Relaxed structures from a DFT study of an adlayer of CH3 on Rh(111)

They can include metastable forms and reference structures, such as a clean host or a free molecule. Learned potentials proposed many of the starting structures, and made any amorphous part.

A slab (C13H39Rh64), relaxed in rev-vdW-DF2 with the first 32 atoms held:
116
Lattice="10.7803 0 0 -5.3901 9.336 0 0 0 22.5" pbc="T T F"
Rh 0 1.556 6
Rh 2.695 1.556 6
Rh 5.39 1.556 6
Rh 8.085 1.556 6
Rh -1.347 3.89 6
Rh 1.347 3.89 6
Rh 4.043 3.89 6
Rh 6.738 3.89 6
Rh -2.695 6.224 6
Rh 0 6.224 6
Rh 2.695 6.224 6
Rh 5.39 6.224 6
Rh -4.043 8.558 6
Rh -1.348 8.558 6
Rh 1.348 8.558 6
Rh 4.043 8.558 6
Rh 1.347 0.778 8.2
Rh 4.043 0.778 8.2
Rh 6.738 0.778 8.2
Rh 9.433 0.778 8.2
Rh 0 3.112 8.2
Rh 2.695 3.112 8.2
Rh 5.39 3.112 8.2
Rh 8.085 3.112 8.2
Rh -1.347 5.446 8.2
Rh 1.347 5.446 8.2
Rh 4.043 5.446 8.2
Rh 6.738 5.446 8.2
Rh -2.695 7.78 8.2
Rh 0 7.78 8.2
Rh 2.695 7.78 8.2
Rh 5.39 7.78 8.2
Rh 4.035 2.337 10.319
Rh 6.726 6.997 10.327
Rh 8.095 0.015 10.4
Rh 10.775 0 10.378
Rh 9.412 2.342 10.402
Rh 1.335 2.374 10.377
Rh 6.742 2.35 10.382
Rh -0.019 4.664 10.411
Rh 2.671 4.663 10.361
Rh 5.382 4.66 10.396
Rh 8.076 4.67 10.389
Rh -1.358 7.009 10.38
Rh 1.337 6.997 10.354
Rh 4.027 7.018 10.394
Rh -2.68 9.321 10.373
Rh -0.011 9.331 10.355
H 1.229 2.695 12.21
Rh -0.052 1.516 12.547
Rh 2.668 1.499 12.543
Rh 5.377 1.566 12.527
Rh -2.719 6.223 12.546
Rh -0.025 6.234 12.502
Rh 2.684 6.233 12.501
Rh 5.379 6.247 12.522
Rh -4.032 8.521 12.537
Rh 1.381 8.533 12.5
Rh -1.387 3.881 12.595
Rh 3.98 3.953 12.595
Rh 8.005 1.548 12.707
Rh 6.718 3.911 12.715
Rh 4.024 8.553 13.039
Rh -1.375 8.489 13.144
H 5.488 0.042 13.487
C 4.012 2.339 13.681
C 2.833 4.649 14.241
C -4.013 6.996 14.209
H 2.159 5.56 14.263
H 0.292 1.53 14.358
H 2.124 3.794 14.382
H 0.22 6.203 14.357
C 10.395 0.569 14.488
C -0.988 3.901 14.631
H -3.195 6.376 14.646
H 5.821 6.55 14.575
C -0.43 7.133 14.552
C 7.388 1.254 14.72
H 0.127 3.985 14.694
H -3.939 7.984 14.689
H 3.991 2.318 14.782
C 6.381 4.062 14.784
H 6.314 1.368 14.893
C 3.51 7.7 14.92
H 2.613 0.581 15.014
H 5.647 4.835 15.028
H 2.424 7.546 14.99
H 7.673 0.26 15.062
H 9.6 0.918 15.147
H -1.342 2.981 15.1
H -1.438 4.766 15.133
H 3.525 4.766 15.084
H 4.008 6.739 15.084
C -1.952 9.195 15.069
H -5.093 9.268 15.062
H 5.998 3.117 15.167
H -1.229 6.736 15.189
H 0.238 7.765 15.153
H 7.914 2.031 15.286
H 7.34 4.293 15.265
H 4.317 0.343 15.517
H -2.252 8.35 15.7
H 3.815 8.383 15.722
Rh 1.288 3.304 16.222
H 1.799 5.784 16.737
H 3.782 3.391 16.955
H 0.051 5.425 17.02
H 3.093 1.743 17.198
C 1.082 5.066 17.171
C 2.906 2.826 17.321
H 0.216 1.275 17.358
H -0.93 2.667 17.403
C 0.118 2.359 17.555
H 1.279 4.958 18.247
H 2.769 3.04 18.391
H 0.41 2.559 18.596

A slab (C13H39Rh64), relaxed in rev-vdW-DF2 with the first 32 atoms held:
116
Lattice="10.7803 0 0 -5.3901 9.336 0 0 0 22.5" pbc="T T F"
Rh 0 1.556 6
Rh 2.695 1.556 6
Rh 5.39 1.556 6
Rh 8.085 1.556 6
Rh -1.347 3.89 6
Rh 1.347 3.89 6
Rh 4.043 3.89 6
Rh 6.738 3.89 6
Rh -2.695 6.224 6
Rh 0 6.224 6
Rh 2.695 6.224 6
Rh 5.39 6.224 6
Rh -4.043 8.558 6
Rh -1.348 8.558 6
Rh 1.348 8.558 6
Rh 4.043 8.558 6
Rh 1.347 0.778 8.2
Rh 4.043 0.778 8.2
Rh 6.738 0.778 8.2
Rh 9.433 0.778 8.2
Rh 0 3.112 8.2
Rh 2.695 3.112 8.2
Rh 5.39 3.112 8.2
Rh 8.085 3.112 8.2
Rh -1.347 5.446 8.2
Rh 1.347 5.446 8.2
Rh 4.043 5.446 8.2
Rh 6.738 5.446 8.2
Rh -2.695 7.78 8.2
Rh 0 7.78 8.2
Rh 2.695 7.78 8.2
Rh 5.39 7.78 8.2
Rh 5.389 4.677 10.336
Rh 1.333 6.991 10.327
Rh 0.014 9.33 10.339
Rh 2.667 0.013 10.398
Rh 10.772 0.008 10.394
Rh 1.337 2.337 10.413
Rh 4.026 2.316 10.367
Rh 6.746 2.303 10.364
Rh 9.432 2.332 10.428
Rh 8.091 4.645 10.368
Rh -0.009 4.674 10.423
Rh 2.677 4.662 10.371
Rh -1.358 6.998 10.407
Rh 4.072 7.001 10.405
Rh 6.714 7.013 10.394
Rh 2.731 9.334 10.391
Rh 6.751 3.864 12.435
Rh 2.7 6.209 12.449
Rh 1.347 8.556 12.43
Rh 4.005 3.938 12.461
Rh -2.747 6.208 12.489
Rh -1.36 8.584 12.48
Rh -0.007 1.538 12.576
Rh -4.022 8.578 12.641
Rh 5.358 1.535 12.663
Rh -1.369 3.915 12.667
Rh 1.308 3.95 12.666
Rh 4.105 8.528 12.733
Rh 8.052 1.538 12.754
Rh 2.658 1.658 12.75
Rh 5.371 6.168 13.186
Rh -0.147 6.389 13.232
C 5.288 3.068 14.014
H 4.476 3.909 14.136
C 1.572 7.11 14.129
H 2.046 8.169 14.055
H 6.26 3.607 14.218
H -2.628 5.963 14.207
H 2.509 6.417 14.181
C 5.114 0.326 14.352
C 7.011 5.853 14.443
H -1.253 9.135 14.401
H 0.503 8.945 14.542
C -0.004 1.414 14.621
C -3.379 8.563 14.624
C -1.606 3.919 14.748
C 1.339 4.387 14.716
C 7.599 1.48 14.845
C 2.851 2.079 14.838
H -2.548 7.89 14.774
C 4.026 8.378 14.841
H 9.763 1.339 14.939
H 0.401 2.369 14.883
H 7.012 4.874 14.909
H 2.291 0.2 14.985
H 0.571 0.607 15.032
H 5.098 2.62 14.997
H 8.157 3.631 14.989
H 2.338 4.73 14.984
H 0.622 5.146 14.979
H 3.154 3.094 15.064
H 7.28 0.49 15.164
H 5.116 0.973 15.233
H 6.833 2.176 15.173
H -0.931 3.209 15.203
H -1.408 4.89 15.17
C 4.755 5.71 15.23
H 1.419 7.12 15.223
H 3.493 7.52 15.228
H -4.235 8.205 15.195
H 3.529 9.26 15.208
H 3.564 1.402 15.29
H 1.903 1.906 15.327
H 1.117 3.527 15.335
H 3.67 5.619 15.299
H 6.936 6.577 15.251
C -0.71 6.807 15.323
H 5.027 8.352 15.254
H 8.478 1.756 15.423
H 5.192 4.783 15.62
H -1.752 6.591 15.571
H -0.517 7.849 15.588
H 5.083 6.519 15.883
H -0.103 6.186 15.996
